Relaxed crystal structures

YCuGa3 (I-4m2), relaxed in r2SCAN:
{"group": "I-4m2", "cell": {"a": 4.059, "c": 10.635}, "sites": [["Y", "2a", 0, 0, 0], ["Cu", "2c", 0, 0.5, 0.25], ["Ga", "2d", 0, 0.5, 0.75], ["Ga", "4e", 0, 0, 0.3859]]}

Nd2Cu3Ga5 (P-4m2), relaxed in r2SCAN:
{"group": "P-4m2", "cell": {"a": 4.201, "c": 10.225}, "sites": [["Nd", "2g", 0, 0.5, 0.243], ["Cu", "1a", 0, 0, 0], ["Cu", "1b", 0.5, 0.5, 0], ["Cu", "1c", 0.5, 0.5, 0.5], ["Ga", "1d", 0, 0, 0.5], ["Ga", "2g", 0, 0.5, 0.6365], ["Ga", "2g", 0, 0.5, 0.8811]]}

Tb2Cu3Ga5 (P-4m2), relaxed in r2SCAN:
{"group": "P-4m2", "cell": {"a": 4.103, "c": 10.239}, "sites": [["Tb", "2g", 0, 0.5, 0.2412], ["Cu", "1a", 0, 0, 0], ["Cu", "1b", 0.5, 0.5, 0], ["Cu", "1c", 0.5, 0.5, 0.5], ["Ga", "1d", 0, 0, 0.5], ["Ga", "2g", 0, 0.5, 0.639], ["Ga", "2g", 0, 0.5, 0.8776]]}

DyCu3Ga2 (P6/mmm), relaxed in r2SCAN:
{"group": "P6/mmm", "cell": {"a": 5.236, "c": 3.929}, "sites": [["Dy", "1a", 0, 0, 0], ["Cu", "3g", 0.5, 0, 0.5], ["Ga", "2c", "1/3", "2/3", 0]]}

NdCu2Ga2 (I4/mmm), relaxed in r2SCAN:
{"group": "I4/mmm", "cell": {"a": 4.149, "c": 10.26}, "sites": [["Nd", "2a", 0, 0, 0], ["Cu", "4e", 0, 0, 0.3815], ["Ga", "4d", 0, 0.5, 0.25]]}

CaCuGa (C2/m), relaxed in r2SCAN:
{"group": "C2/m", "cell": {"a": 10.05, "b": 4.417, "c": 7.207, "beta": 133.02}, "sites": [["Ca", "4i", 0.0553, 0, 0.3096], ["Cu", "4i", 0.3349, 0, 0.2665], ["Ga", "4i", 0.3304, 0, 0.8966]]}

CaCu2Ga2 (I4/mmm), relaxed in r2SCAN:
{"group": "I4/mmm", "cell": {"a": 4.095, "c": 10.398}, "sites": [["Ca", "2a", 0, 0, 0], ["Cu", "4e", 0, 0, 0.3827], ["Ga", "4d", 0, 0.5, 0.25]]}

DyCuGa (C2/m), relaxed in r2SCAN:
{"group": "C2/m", "cell": {"a": 10.021, "b": 4.299, "c": 7.004, "beta": 132.1}, "sites": [["Dy", "4i", 0.0373, 0, 0.2955], ["Cu", "4i", 0.3332, 0, 0.2857], ["Ga", "4i", 0.3338, 0, 0.8857]]}

Lu2Cu3Ga5 (P-4m2), relaxed in r2SCAN:
{"group": "P-4m2", "cell": {"a": 4.019, "c": 10.349}, "sites": [["Lu", "2g", 0, 0.5, 0.2395], ["Cu", "1a", 0, 0, 0], ["Cu", "1b", 0.5, 0.5, 0], ["Cu", "1c", 0.5, 0.5, 0.5], ["Ga", "1d", 0, 0, 0.5], ["Ga", "2g", 0, 0.5, 0.6416], ["Ga", "2g", 0, 0.5, 0.8741]]}
